Relaxed point defects in H3Al35P36 (P3m1)

Each is one defect in a periodic cell, named by the atoms that it adds and removes. Nearby atoms may have rearranged, and its site needn't be the most stable one. Unless it was free, the lattice is the bulk crystal's, which may come from another functional.

One P vacancy (Al35H3P35, charge -2, atomic moments summing to 0.3 μB), loosely relaxed in r2SCAN:
73
Lattice="-5.8088 -10.0612 0 -11.6177 0 0 0 0 -12.726" pbc="T T T"
Al -9.685 -10.04 -12.705
H -16.644 -8.713 -12.33
P -3.989 -6.775 -10.464
P -11.656 -6.752 -10.372
P -5.847 -3.368 -10.375
P -7.807 -0.044 -10.375
P -0.071 -0.031 -10.405
P -7.755 -6.741 -10.336
P -9.716 -3.372 -10.346
P -1.983 -3.391 -10.346
P -3.891 -0.034 -10.323
Al -13.64 -7.85 -9.642
Al -9.695 -7.841 -9.567
Al -3.925 -4.553 -9.622
Al -11.645 -4.508 -9.586
Al -7.777 -4.504 -9.572
Al -9.804 -1.101 -9.578
Al -5.856 -1.13 -9.579
Al -5.851 -7.938 -9.527
Al -1.902 -1.12 -9.538
P -13.562 -7.841 -7.227
P -9.664 -7.835 -7.164
P -11.621 -4.498 -7.188
P -7.75 -4.495 -7.172
P -3.885 -4.494 -7.22
P -9.696 -1.133 -7.164
P -5.818 -1.126 -7.188
P -5.804 -7.84 -7.139
P -1.937 -1.14 -7.136
Al -15.486 -6.72 -6.393
Al -11.624 -6.739 -6.388
Al -13.569 -3.386 -6.395
Al -9.687 -3.368 -6.377
Al -5.815 -3.368 -6.398
Al -7.763 -0.012 -6.391
Al -3.879 -0.016 -6.379
Al -7.718 -6.725 -6.324
Al 0.001 0 -6.31
P -15.443 -6.693 -4.033
P -11.587 -6.744 -3.993
P -13.548 -3.373 -4.012
P -9.69 -3.378 -3.998
P -5.813 -3.357 -4.013
P -7.748 -0.01 -4.012
P -3.868 -0.007 -3.998
P -5.784 -10.012 -3.903
P -7.668 -6.729 -3.925
Al -13.545 -7.841 -3.183
Al -9.626 -7.835 -3.165
Al -11.617 -4.503 -3.195
Al -7.747 -4.477 -3.175
Al -3.873 -4.478 -3.202
Al -5.81 -1.117 -3.203
Al -1.913 -1.127 -3.237
Al -9.661 -1.147 -3.132
Al -5.677 -7.753 -2.944
P -2.08 -1.272 -0.856
P -13.678 -7.831 -0.82
P -9.552 -7.813 -0.781
P -3.958 -4.59 -0.833
P -11.621 -4.514 -0.812
P -7.755 -4.467 -0.802
P -9.691 -1.139 -0.814
P -5.785 -1.093 -0.82
H -0.878 -0.698 -0.345
H -16.196 -9.134 -0.176
Al -4.415 -6.957 -0.242
Al -7.79 -0.047 -0.066
Al -11.64 -6.762 -0.039
Al -7.441 -6.703 -0.012
Al -13.62 -3.513 -0.004
Al -9.689 -3.322 -0.022
Al -5.823 -3.345 -0.048

One P vacancy (Al35H3P35, charge -4, atomic moments summing to 0.3 μB), loosely relaxed in r2SCAN:
73
Lattice="-5.8088 -10.0612 0 -11.6177 0 0 0 0 -12.726" pbc="T T T"
Al -13.506 -10.01 -12.709
Al -15.417 -6.698 -12.707
Al -7.818 -6.703 -12.722
P -5.807 -10.057 -10.426
P -5.808 -3.354 -10.354
P -13.565 -10.06 -10.317
P -15.491 -6.719 -10.315
P -11.609 -6.701 -10.337
P -7.731 -6.713 -10.332
P -9.679 -3.335 -10.338
P -1.933 -3.343 -10.339
P -3.863 -0.004 -10.334
Al -5.804 -7.905 -9.528
Al -13.527 -7.813 -9.483
Al -9.679 -7.82 -9.506
Al -11.61 -4.469 -9.513
Al -7.749 -4.472 -9.542
Al -3.864 -4.474 -9.539
Al -9.751 -1.072 -9.531
Al -5.806 -1.112 -9.538
Al -1.861 -1.075 -9.539
P -11.599 -4.506 -7.16
P -7.733 -4.465 -7.165
P -3.855 -4.467 -7.161
P -5.795 -1.111 -7.161
P -13.467 -7.78 -7.111
P -9.713 -7.785 -7.15
P -5.789 -7.803 -7.134
P -9.651 -1.107 -7.136
P -1.939 -1.115 -7.146
Al -17.421 -10.056 -6.356
Al -5.799 -3.351 -6.356
Al -13.531 -10.014 -6.33
Al -9.677 -10.016 -6.344
Al -15.437 -6.716 -6.328
Al -7.767 -6.717 -6.343
Al -13.514 -3.366 -6.345
Al -9.699 -3.364 -6.348
Al -11.574 -6.665 -5.838
P -13.544 -9.971 -3.968
P -9.71 -10.011 -3.982
P -15.401 -6.751 -3.968
P -7.874 -6.755 -3.98
P -13.522 -3.4 -3.985
P -9.785 -3.443 -3.985
P -5.837 -3.375 -3.973
P -0.011 -0.005 -3.952
Al -10.262 -7.645 -3.403
Al -11.765 -5.08 -3.423
Al -5.829 -7.765 -3.297
Al -12.997 -7.49 -3.286
Al -3.849 -4.505 -3.25
Al -9.643 -1.165 -3.294
Al -1.996 -1.149 -3.299
Al -7.811 -4.512 -3.246
Al -5.823 -1.091 -3.248
P -9.698 -7.814 -0.866
P -5.805 -7.619 -0.878
P -11.611 -4.504 -0.878
P -9.498 -1.224 -0.879
P -2.107 -1.223 -0.886
P -13.54 -7.822 -0.833
P -7.74 -4.474 -0.818
P -3.864 -4.479 -0.822
P -5.803 -1.115 -0.82
H -5.792 -8.927 -0.369
H -10.622 -0.562 -0.368
H -0.972 -0.577 -0.361
Al -9.721 -9.998 0
Al -11.617 -6.711 -0.003
Al -13.514 -3.432 -0.006
Al -9.712 -3.427 -0.003
Al -5.8 -3.354 -0.022

One H vacancy (Al35H2P36, charge +1), loosely relaxed in r2SCAN:
73
Lattice="-5.8088 -10.0612 0 -11.6177 0 0 0 0 -12.726" pbc="T T T"
Al -13.478 -10.054 -12.711
Al -9.728 -10.037 -12.718
Al -15.437 -6.742 -12.67
Al -7.729 -6.717 -12.691
Al -13.546 -3.422 -12.701
Al -9.659 -3.415 -12.705
Al -5.794 -3.369 -12.715
P -9.712 -10.039 -10.35
P -13.553 -10.046 -10.341
P -5.825 -9.972 -10.349
P -11.628 -6.691 -10.349
P -7.767 -6.677 -10.319
P -3.863 -6.686 -10.307
P -9.69 -3.337 -10.339
P -5.813 -3.347 -10.342
P -1.941 -3.336 -10.339
Al -9.71 -1.076 -9.594
Al -1.951 -1.078 -9.606
Al -13.552 -7.815 -9.53
Al -9.698 -7.806 -9.544
Al -5.826 -7.784 -9.527
Al -11.623 -4.461 -9.548
Al -3.88 -4.454 -9.529
Al -7.753 -4.449 -9.532
Al -5.821 -1.118 -9.545
P -13.546 -7.811 -7.152
P -9.677 -7.806 -7.167
P -11.609 -4.465 -7.173
P -7.735 -4.466 -7.155
P -3.869 -4.467 -7.152
P -9.687 -1.097 -7.185
P -5.804 -1.118 -7.171
P -1.922 -1.1 -7.198
P -5.802 -7.813 -7.14
Al -13.546 -10.051 -6.389
Al -9.683 -10.045 -6.404
Al -5.806 -10.05 -6.365
Al -11.614 -6.694 -6.364
Al -7.746 -6.699 -6.355
Al -13.547 -3.346 -6.396
Al -9.676 -3.343 -6.393
Al -5.803 -3.347 -6.362
Al -3.87 -6.704 -6.345
P -9.708 -10.058 -4.024
P -11.635 -6.711 -3.985
P -7.748 -6.727 -3.965
P -3.894 -6.737 -3.95
P -9.686 -3.377 -4.008
P -5.816 -3.367 -3.982
P -1.954 -3.382 -4.012
P -7.75 -0.007 -4.007
P -0.019 -0.032 -3.967
Al -1.985 -1.147 -3.263
Al -13.561 -7.841 -3.181
Al -9.7 -7.834 -3.195
Al -11.626 -4.475 -3.201
Al -7.749 -4.487 -3.188
Al -3.889 -4.496 -3.185
Al -9.677 -1.145 -3.241
Al -5.819 -1.131 -3.209
Al -5.838 -7.872 -3.125
P -9.506 -1.213 -0.858
P -2.1 -1.216 -0.88
P -13.518 -7.837 -0.801
P -9.663 -7.821 -0.811
P -11.606 -4.472 -0.816
P -7.719 -4.49 -0.805
P -3.874 -4.511 -0.801
P -5.79 -1.144 -0.824
P -5.777 -7.788 -0.728
H -0.96 -0.531 -0.423
H -10.621 -0.523 -0.323
Al -11.596 -6.702 -0.001

One H vacancy (Al35H2P36, charge -1), loosely relaxed in r2SCAN:
73
Lattice="-5.8088 -10.0612 0 -11.6177 0 0 0 0 -12.726" pbc="T T T"
Al -13.515 -10.033 -12.707
Al -9.717 -10.032 -12.702
Al -13.564 -3.405 -12.689
Al -9.678 -3.381 -12.691
P -7.731 -6.719 -10.351
P -11.626 -0.023 -10.432
P -11.62 -6.711 -10.346
P -3.897 -6.719 -10.346
P -5.816 -3.354 -10.345
P -9.683 -3.344 -10.319
P -1.945 -3.347 -10.316
P -7.766 -0.008 -10.328
P -3.867 -0.01 -10.325
Al -5.813 -7.926 -9.57
Al -13.569 -7.821 -9.567
Al -9.668 -7.823 -9.564
Al -11.619 -4.473 -9.555
Al -7.747 -4.489 -9.556
Al -3.88 -4.488 -9.555
Al -5.816 -1.115 -9.551
Al -9.769 -1.075 -9.545
Al -1.859 -1.078 -9.543
P -13.553 -7.814 -7.174
P -9.67 -7.817 -7.171
P -5.802 -7.824 -7.168
P -11.612 -4.47 -7.167
P -7.737 -4.474 -7.167
P -3.87 -4.474 -7.167
P -5.805 -1.12 -7.165
P -9.67 -1.119 -7.149
P -1.937 -1.12 -7.147
Al -17.423 -10.057 -6.366
Al -13.55 -10.053 -6.381
Al -9.681 -10.056 -6.38
Al -11.614 -6.707 -6.375
Al -7.729 -6.71 -6.363
Al -3.88 -6.709 -6.362
Al -9.673 -3.354 -6.375
Al -5.806 -3.357 -6.367
Al -1.938 -3.356 -6.374
P -9.699 -10.051 -3.999
P -13.546 -10.049 -4.001
P -5.814 -10.041 -3.975
P -11.62 -6.706 -3.987
P -7.75 -6.705 -3.982
P -3.876 -6.704 -3.982
P -9.685 -3.361 -3.993
P -5.815 -3.352 -3.98
P -1.94 -3.359 -3.993
Al -13.557 -7.817 -3.18
Al -9.68 -7.819 -3.177
Al -11.619 -4.47 -3.186
Al -7.75 -4.475 -3.175
Al -3.873 -4.474 -3.18
Al -9.678 -1.112 -3.242
Al -5.813 -1.113 -3.187
Al -1.943 -1.112 -3.239
Al -5.811 -7.792 -3.104
P -9.543 -1.181 -0.861
P -2.082 -1.208 -0.854
P -5.797 -7.901 -0.787
P -13.557 -7.809 -0.799
P -9.669 -7.809 -0.796
P -11.613 -4.466 -0.799
P -7.745 -4.473 -0.792
P -3.873 -4.482 -0.798
P -5.803 -1.116 -0.801
H -10.626 -0.399 -0.388
H -0.973 -0.499 -0.333
Al -11.616 -6.706 -0.003
Al -7.658 -6.742 -0.028
Al -3.946 -6.74 -0.023
Al -5.808 -3.358 -0.003

One interstitial Al atom (Al36H3P36, charge +1), loosely relaxed in r2SCAN:
75
Lattice="-5.8088 -10.0612 0 -11.6177 0 0 0 0 -12.726" pbc="T T T"
Al -13.525 -9.979 -12.723
Al -9.755 -10.038 -12.702
Al -15.403 -6.713 -12.724
Al -7.783 -6.661 -12.694
Al -13.569 -3.426 -12.702
Al -9.661 -3.407 -12.695
Al -5.793 -3.343 -12.716
Al -15.865 -9.158 -11.701
P -11.604 -6.7 -10.357
P -9.694 -10.056 -10.333
P -7.744 -6.709 -10.323
P -3.888 -6.727 -10.332
P -13.557 -3.365 -10.332
P -5.81 -3.354 -10.344
P -9.684 -3.35 -10.323
P -7.769 -0.006 -10.329
P -0.006 -0.003 -10.259
Al -13.525 -7.811 -9.542
Al -9.682 -7.819 -9.536
Al -11.614 -4.476 -9.538
Al -7.739 -4.467 -9.538
Al -3.876 -4.461 -9.526
Al -5.801 -1.128 -9.524
Al -1.97 -1.137 -9.542
Al -5.844 -7.827 -9.442
Al -9.701 -1.147 -9.443
P -13.525 -7.812 -7.17
P -9.657 -7.819 -7.164
P -11.599 -4.46 -7.166
P -7.716 -4.457 -7.166
P -3.851 -4.452 -7.156
P -5.782 -1.114 -7.153
P -1.917 -1.111 -7.162
P -5.785 -7.797 -7.091
P -9.643 -1.116 -7.092
Al -17.411 -10.054 -6.356
Al -9.662 -10.052 -6.368
Al -13.511 -10.041 -6.365
Al -15.448 -6.681 -6.367
Al -11.589 -6.693 -6.378
Al -7.743 -6.681 -6.365
Al -9.657 -3.37 -6.367
Al -13.533 -3.344 -6.367
Al -5.79 -3.345 -6.355
P -17.408 -10.048 -3.951
P -13.514 -10.034 -3.992
P -9.669 -10.046 -3.989
P -15.445 -6.683 -3.995
P -11.584 -6.687 -4
P -7.753 -6.681 -3.993
P -9.661 -3.373 -3.997
P -13.534 -3.349 -3.987
P -5.793 -3.342 -3.975
Al -5.79 -7.773 -3.294
Al -9.63 -1.129 -3.295
Al -13.507 -7.797 -3.209
Al -9.665 -7.815 -3.188
Al -11.599 -4.462 -3.189
Al -7.723 -4.459 -3.182
Al -3.852 -4.454 -3.193
Al -5.785 -1.107 -3.191
Al -1.931 -1.114 -3.227
P -5.825 -7.635 -0.896
P -9.535 -1.226 -0.898
P -13.466 -7.772 -0.835
P -9.651 -7.824 -0.804
P -7.719 -4.457 -0.795
P -3.878 -4.49 -0.811
P -11.599 -4.447 -0.804
P -2.124 -1.225 -0.838
P -5.834 -1.111 -0.807
H -6.023 -8.997 -0.588
H -10.814 -0.721 -0.589
H -1.009 -0.578 -0.244
Al -11.561 -6.673 -0.011

One interstitial Al atom (Al36H3P36, charge +3), loosely relaxed in r2SCAN:
75
Lattice="-5.8088 -10.0612 0 -11.6177 0 0 0 0 -12.726" pbc="T T T"
Al -13.495 -10.01 -12.699
Al -9.729 -10.004 -12.7
Al -15.431 -6.738 -12.686
Al -11.611 -6.697 -12.714
Al -7.793 -6.731 -12.688
Al -13.492 -3.336 -12.713
Al -9.74 -3.326 -12.714
Al -5.803 -3.233 -12.65
H -5.814 -9.942 -11.593
P -11.622 -6.704 -10.352
P -9.678 -3.354 -10.366
P -1.947 -3.354 -10.367
P -13.544 -10.044 -10.341
P -9.7 -10.039 -10.343
P -7.752 -6.699 -10.341
P -3.874 -6.701 -10.34
P -5.814 -3.341 -10.32
P -5.815 -10.037 -10.183
Al -11.62 -4.477 -9.578
Al -7.747 -4.469 -9.555
Al -3.875 -4.469 -9.557
Al -9.636 -1.123 -9.553
Al -1.989 -1.123 -9.55
Al -13.549 -7.812 -9.539
Al -9.691 -7.809 -9.538
Al -5.812 -7.765 -9.507
Al -5.809 -1.102 -9.528
P -13.547 -7.811 -7.165
P -9.676 -7.811 -7.164
P -11.61 -4.47 -7.209
P -7.741 -4.463 -7.179
P -3.866 -4.465 -7.181
P -9.667 -1.103 -7.187
P -5.803 -1.124 -7.15
P -1.939 -1.106 -7.184
P -5.803 -7.806 -7.142
Al -13.54 -3.347 -6.452
Al -13.543 -10.048 -6.402
Al -9.684 -10.048 -6.4
Al -11.614 -6.695 -6.394
Al -7.747 -6.691 -6.399
Al -3.864 -6.692 -6.397
Al -5.805 -3.369 -6.4
Al -9.689 -3.342 -6.449
Al -11.615 -0.001 -6.42
P -13.495 -3.321 -4.065
P -9.755 -3.311 -4.062
P -13.541 -10.048 -4.024
P -9.707 -10.048 -4.024
P -11.622 -6.701 -4.01
P -7.748 -6.694 -3.99
P -3.885 -6.701 -3.982
P -11.623 -0.051 -4.027
P -5.814 -3.397 -3.95
Al -5.817 -7.914 -3.302
Al -7.879 -4.42 -3.327
Al -3.747 -4.424 -3.328
Al -9.649 -1.096 -3.272
Al -1.975 -1.101 -3.277
Al -13.535 -7.825 -3.195
Al -9.701 -7.823 -3.2
Al -11.621 -4.488 -3.217
Al -5.812 -1.101 -3.201
Al -5.797 -5.496 -1.848
P -5.805 -7.631 -0.926
P -9.505 -1.161 -0.896
P -2.104 -1.17 -0.897
P -13.528 -7.805 -0.82
P -9.689 -7.801 -0.823
P -11.61 -4.47 -0.838
P -7.716 -4.454 -0.84
P -3.884 -4.457 -0.833
P -5.8 -1.078 -0.826
H -10.638 -0.447 -0.461
H -0.946 -0.5 -0.448

One interstitial Al atom (Al36H3P36, charge -1), loosely relaxed in r2SCAN:
75
Lattice="-5.8088 -10.0612 0 -11.6177 0 0 0 0 -12.726" pbc="T T T"
Al -9.67 -3.298 -12.696
Al -15.472 -7.097 -12.602
H -6.4 -9.602 -12.531
Al -16.466 -9.509 -12.131
P -7.626 -6.75 -10.365
P -11.533 -6.723 -10.361
P -3.781 -0.029 -10.36
P -15.415 -6.679 -10.263
P -13.474 -3.369 -10.348
P -9.607 -3.371 -10.31
P -5.727 -3.362 -10.349
P -7.69 -0.016 -10.339
P -11.475 -0.069 -10.012
Al -13.476 -7.835 -9.557
Al -9.592 -7.847 -9.591
Al -7.655 -4.498 -9.574
Al -5.738 -1.121 -9.562
Al -5.691 -7.847 -9.465
Al -11.544 -4.491 -9.542
Al -3.784 -4.45 -9.524
Al -1.858 -1.156 -9.53
Al -9.546 -1.174 -9.404
P -13.463 -7.843 -7.175
P -9.614 -7.837 -7.209
P -11.539 -4.469 -7.156
P -7.672 -4.446 -7.187
P -3.8 -4.439 -7.156
P -5.738 -1.121 -7.165
P -5.741 -7.779 -7.094
P -9.563 -1.137 -7.051
P -1.881 -1.136 -7.141
Al -17.36 -10.057 -6.389
Al -15.378 -6.678 -6.403
Al -11.54 -6.711 -6.378
Al -7.721 -6.671 -6.415
Al -3.813 -0.002 -6.373
Al -13.456 -10.058 -6.314
Al -13.485 -3.364 -6.34
Al -9.605 -3.369 -6.317
Al -5.738 -3.351 -6.342
P -15.369 -6.674 -4.055
P -7.796 -6.626 -4.07
P -9.665 -10.053 -4.001
P -5.802 -10.011 -3.99
P -11.561 -6.701 -3.994
P -13.499 -3.372 -3.973
P -5.749 -3.365 -3.956
P -13.506 -10.056 -3.945
P -9.652 -3.311 -3.944
Al -5.788 -7.681 -3.479
Al -13.483 -7.819 -3.174
Al -9.637 -7.825 -3.191
Al -11.561 -4.472 -3.16
Al -7.717 -4.431 -3.157
Al -9.675 -1.058 -3.154
Al -5.765 -1.127 -3.153
Al -1.924 -1.127 -3.228
Al -3.808 -4.491 -3.115
P -5.829 -7.315 -1.189
H -6.173 -8.673 -1.047
P -2.125 -1.332 -0.899
P -13.428 -7.857 -0.812
P -9.587 -7.86 -0.808
P -11.555 -4.493 -0.782
P -7.745 -4.382 -0.776
P -5.792 -1.157 -0.784
P -9.667 -1.119 -0.791
P -3.832 -4.683 -0.744
H -1.055 -0.427 -0.257
Al -11.526 -6.732 -0.021
Al -7.736 -6.607 -0.029
Al -13.567 -3.485 -0.011
Al -5.707 -3.409 -0.016
Al -3.874 -0.051 -0.021
Al -7.73 -0.026 -0.015

One interstitial Al atom (Al36H3P36, charge +2, atomic moments summing to 0.4 μB), loosely relaxed in r2SCAN:
75
Lattice="-5.8088 -10.0612 0 -11.6177 0 0 0 0 -12.726" pbc="T T T"
Al -13.496 -10.019 -12.724
Al -9.724 -10.01 -12.722
Al -15.444 -6.756 -12.687
Al -7.785 -6.75 -12.688
Al -13.511 -3.369 -12.705
Al -9.726 -3.361 -12.7
Al -5.805 -3.247 -12.687
H -5.813 -9.935 -11.578
P -13.554 -10.035 -10.361
P -9.688 -10.028 -10.36
P -11.623 -6.694 -10.362
P -1.942 -3.346 -10.354
P -7.751 -6.69 -10.339
P -3.877 -6.691 -10.338
P -9.685 -3.345 -10.35
P -5.814 -3.325 -10.343
P -5.816 -10.03 -10.17
Al -11.621 -4.469 -9.561
Al -7.744 -4.454 -9.556
Al -3.878 -4.454 -9.558
Al -5.809 -1.082 -9.561
Al -13.548 -7.804 -9.549
Al -9.692 -7.8 -9.544
Al -5.813 -7.756 -9.496
Al -9.638 -1.117 -9.543
Al -1.988 -1.119 -9.54
P -13.549 -7.798 -7.178
P -9.674 -7.794 -7.173
P -11.61 -4.458 -7.195
P -7.731 -4.451 -7.182
P -3.874 -4.451 -7.184
P -9.666 -1.101 -7.178
P -5.802 -1.083 -7.193
P -1.94 -1.102 -7.176
P -5.802 -7.801 -7.133
Al -17.423 -10.059 -6.404
Al -13.543 -10.032 -6.403
Al -9.684 -10.03 -6.404
Al -11.615 -6.686 -6.391
Al -7.744 -6.68 -6.382
Al -3.863 -6.681 -6.385
Al -13.547 -3.345 -6.423
Al -9.68 -3.343 -6.423
Al -5.804 -3.314 -6.415
P -13.555 -10.031 -4.027
P -9.692 -10.024 -4.029
P -11.622 -6.695 -4.009
P -7.734 -6.696 -3.984
P -3.888 -6.7 -3.988
P -9.713 -3.351 -4.045
P -13.53 -3.349 -4.045
P -5.811 -3.3 -4.023
P -11.623 -0.064 -4.014
Al -5.809 -7.92 -3.277
Al -7.771 -4.413 -3.298
Al -3.849 -4.42 -3.306
Al -9.646 -1.127 -3.282
Al -1.978 -1.126 -3.286
Al -13.55 -7.807 -3.215
Al -9.687 -7.802 -3.216
Al -11.62 -4.472 -3.224
Al -5.809 -1.068 -3.236
Al -5.811 -5.636 -1.762
P -9.5 -1.192 -0.9
P -2.107 -1.198 -0.9
P -13.535 -7.809 -0.831
P -9.689 -7.803 -0.832
P -5.808 -7.776 -0.848
P -11.613 -4.47 -0.837
P -7.728 -4.454 -0.836
P -3.884 -4.463 -0.842
P -5.796 -1.077 -0.848
H -10.627 -0.467 -0.472
H -0.951 -0.526 -0.453
Al -11.615 -6.697 -0.004

One interstitial P atom (Al35H3P37, charge +1), loosely relaxed in r2SCAN:
75
Lattice="-5.8088 -10.0612 0 -11.6177 0 0 0 0 -12.726" pbc="T T T"
Al -9.449 -9.947 -12.699
Al -7.753 -6.528 -12.719
Al -9.697 -3.325 -12.719
H -0.244 -0.424 -12.653
Al -15.433 -6.747 -12.647
P -6.661 -9.357 -12.098
P -13.516 -9.988 -10.371
P -11.603 -6.646 -10.368
P -9.693 -3.259 -10.354
P -5.796 -3.296 -10.362
P -1.923 -3.263 -10.376
P -9.663 -9.993 -10.338
P -7.745 -6.595 -10.332
P -3.842 -6.64 -10.292
P -5.83 -9.812 -10.125
Al -9.665 -7.744 -9.553
Al -11.615 -4.412 -9.577
Al -3.853 -4.39 -9.553
Al -5.791 -1.069 -9.571
Al -9.64 -1.02 -9.599
Al -13.519 -7.762 -9.53
Al -7.742 -4.367 -9.538
Al -1.956 -1.041 -9.492
Al -5.809 -7.587 -9.382
P -13.538 -7.77 -7.156
P -9.656 -7.756 -7.179
P -11.592 -4.435 -7.209
P -7.731 -4.404 -7.16
P -3.88 -4.443 -7.178
P -5.802 -1.076 -7.202
P -9.686 -1.04 -7.204
P -1.927 -1.088 -7.133
P -5.808 -7.742 -7.049
Al -13.535 -10.011 -6.401
Al -9.698 -9.995 -6.43
Al -11.6 -6.662 -6.378
Al -13.546 -3.365 -6.435
Al -9.68 -3.292 -6.414
Al -5.792 -3.297 -6.369
Al -5.808 -10.011 -6.342
Al -3.852 -6.662 -6.318
Al -7.752 -6.629 -6.324
P -9.745 -9.992 -4.075
P -13.576 -3.461 -4.085
P -13.541 -10.04 -4.025
P -11.623 -6.689 -3.995
P -9.684 -3.355 -4.034
P -5.797 -3.329 -3.985
P -3.91 -6.754 -3.931
P -7.734 -6.682 -3.94
P -0.051 -0.053 -3.944
Al -2.08 -1.211 -3.46
Al -9.646 -1.125 -3.29
Al -13.547 -7.817 -3.19
Al -9.68 -7.785 -3.198
Al -11.614 -4.458 -3.217
Al -3.893 -4.509 -3.195
Al -7.737 -4.428 -3.201
Al -5.798 -1.09 -3.192
Al -5.85 -7.892 -3.143
P -2.283 -1.466 -1.136
H -0.895 -1.232 -1.14
P -9.362 -1.17 -0.925
P -13.507 -7.808 -0.806
P -9.615 -7.747 -0.82
P -3.944 -4.583 -0.813
P -11.613 -4.443 -0.827
P -7.734 -4.34 -0.822
P -5.614 -1.054 -0.809
P -5.818 -7.757 -0.662
H -10.353 -0.266 -0.513
Al -13.342 -10.027 -0.017
Al -11.579 -6.681 -0.021
Al -13.637 -3.516 -0.023
Al -5.772 -3.283 -0.013

One interstitial P atom (Al35H3P37, charge +3), loosely relaxed in r2SCAN:
75
Lattice="-5.8088 -10.0612 0 -11.6177 0 0 0 0 -12.726" pbc="T T T"
Al -11.62 -6.758 -12.699
Al -13.475 -3.401 -12.655
Al -9.766 -3.402 -12.653
Al -7.69 -0.01 -12.685
Al -3.923 0.001 -12.688
Al -15.383 -6.787 -12.629
Al -7.855 -6.788 -12.627
Al -5.803 -3.251 -12.649
H -5.818 -9.975 -11.565
P -15.496 -6.731 -10.301
P -11.625 -6.742 -10.339
P -7.752 -6.733 -10.299
P -13.559 -3.392 -10.323
P -9.687 -3.391 -10.322
P -5.817 -3.371 -10.316
P -7.746 -0.02 -10.332
P -3.881 -0.013 -10.334
P -0.012 -0.013 -10.158
Al -13.544 -7.853 -9.521
Al -9.7 -7.848 -9.515
Al -5.812 -7.808 -9.469
Al -11.622 -4.524 -9.53
Al -7.745 -4.495 -9.525
Al -3.881 -4.492 -9.528
Al -9.642 -1.155 -9.52
Al -1.99 -1.157 -9.51
Al -5.809 -1.123 -9.531
P -13.551 -7.842 -7.156
P -11.612 -4.503 -7.172
P -7.735 -4.488 -7.159
P -3.875 -4.488 -7.162
P -9.673 -1.142 -7.157
P -5.804 -1.125 -7.17
P -9.676 -7.834 -7.148
P -5.801 -7.845 -7.11
P -1.941 -1.141 -7.149
Al -15.481 -6.718 -6.38
Al -11.618 -6.73 -6.372
Al -7.744 -6.719 -6.377
Al -13.546 -3.384 -6.406
Al -9.686 -3.383 -6.406
Al -5.807 -3.355 -6.399
Al -11.617 -0.04 -6.37
Al -7.739 -0.016 -6.388
Al -3.877 -0.01 -6.387
P -15.488 -6.739 -3.978
P -11.625 -6.74 -3.991
P -7.754 -6.736 -3.973
P -13.535 -3.392 -4.027
P -9.716 -3.395 -4.027
P -5.813 -3.337 -4.006
P -11.625 -0.09 -3.97
P -7.749 -0.015 -4.012
P -3.884 -0.008 -4.012
Al -5.81 -7.917 -3.315
Al -7.766 -4.459 -3.311
Al -3.858 -4.466 -3.309
Al -9.647 -1.172 -3.275
Al -1.982 -1.17 -3.274
Al -13.545 -7.858 -3.206
Al -9.698 -7.853 -3.206
Al -11.626 -4.517 -3.223
Al -5.812 -1.108 -3.23
P -5.823 -5.659 -1.669
P -5.818 -7.672 -0.85
P -7.676 -4.531 -0.85
P -3.932 -4.53 -0.854
P -9.479 -1.261 -0.89
P -2.125 -1.252 -0.885
P -13.532 -7.87 -0.82
P -9.702 -7.861 -0.822
P -11.616 -4.535 -0.828
P -5.803 -1.107 -0.839
H -10.638 -0.614 -0.427
H -0.96 -0.606 -0.42

One interstitial P atom (Al35H3P37, charge -1), loosely relaxed in r2SCAN:
75
Lattice="-5.8088 -10.0612 0 -11.6177 0 0 0 0 -12.726" pbc="T T T"
Al -7.837 -6.757 -12.667
Al -11.653 -6.713 -12.724
Al -9.637 -3.598 -12.66
Al -5.829 -3.346 -12.721
Al -1.906 -3.213 -12.72
Al -7.768 -0.006 -12.692
H -16.235 -9.163 -12.323
P -3.943 -6.705 -10.355
P -0.061 -0.026 -10.385
P -11.667 -6.722 -10.341
P -7.786 -6.747 -10.305
P -9.722 -3.38 -10.303
P -5.865 -3.362 -10.338
P -1.97 -3.339 -10.33
P -7.828 -0.018 -10.32
P -3.92 -0.035 -10.343
Al -9.74 -7.865 -9.557
Al -13.613 -7.831 -9.568
Al -3.907 -4.462 -9.562
Al -5.846 -7.931 -9.546
Al -11.669 -4.485 -9.54
Al -7.788 -4.495 -9.536
Al -9.814 -1.096 -9.532
Al -5.866 -1.119 -9.546
Al -1.929 -1.09 -9.53
P -13.595 -7.834 -7.177
P -9.74 -7.837 -7.175
P -5.842 -7.807 -7.15
P -11.663 -4.482 -7.156
P -7.784 -4.464 -7.162
P -3.909 -4.446 -7.175
P -5.867 -1.118 -7.153
P -9.73 -1.129 -7.137
P -1.989 -1.111 -7.139
Al -5.862 -10.053 -6.353
Al -11.669 -6.715 -6.357
Al -7.809 -6.704 -6.411
Al -3.896 -6.681 -6.398
Al -9.73 -3.363 -6.357
Al -5.852 -3.353 -6.353
Al -1.973 -3.342 -6.357
Al -3.928 -0.006 -6.358
Al -7.807 -0.006 -6.346
P -13.631 -10.06 -3.953
P -5.908 -10.01 -3.958
P -11.688 -6.712 -3.97
P -7.872 -6.673 -4.049
P -3.876 -6.645 -4.03
P -5.869 -3.352 -3.964
P -9.747 -3.343 -3.982
P -1.967 -3.332 -3.984
P -3.953 0.001 -3.984
Al -5.87 -7.682 -3.357
Al -13.625 -7.827 -3.161
Al -9.75 -7.835 -3.18
Al -11.664 -4.472 -3.171
Al -7.815 -4.469 -3.179
Al -3.895 -4.425 -3.172
Al -9.777 -1.095 -3.169
Al -5.873 -1.111 -3.162
Al -2.033 -1.112 -3.123
P -16.496 -9.096 -0.993
P -5.826 -7.208 -1.038
H -6.089 -9.917 -0.896
P -9.731 -7.859 -0.796
P -13.595 -7.811 -0.779
P -7.713 -4.565 -0.793
P -11.645 -4.484 -0.785
P -3.818 -4.315 -0.794
P -9.454 -1.473 -0.811
P -5.852 -1.108 -0.785
P -1.941 -1.059 -0.804
H -10.66 -1.154 -0.138
Al -3.822 -6.499 -0.003
Al -3.866 -0.058 -0.014
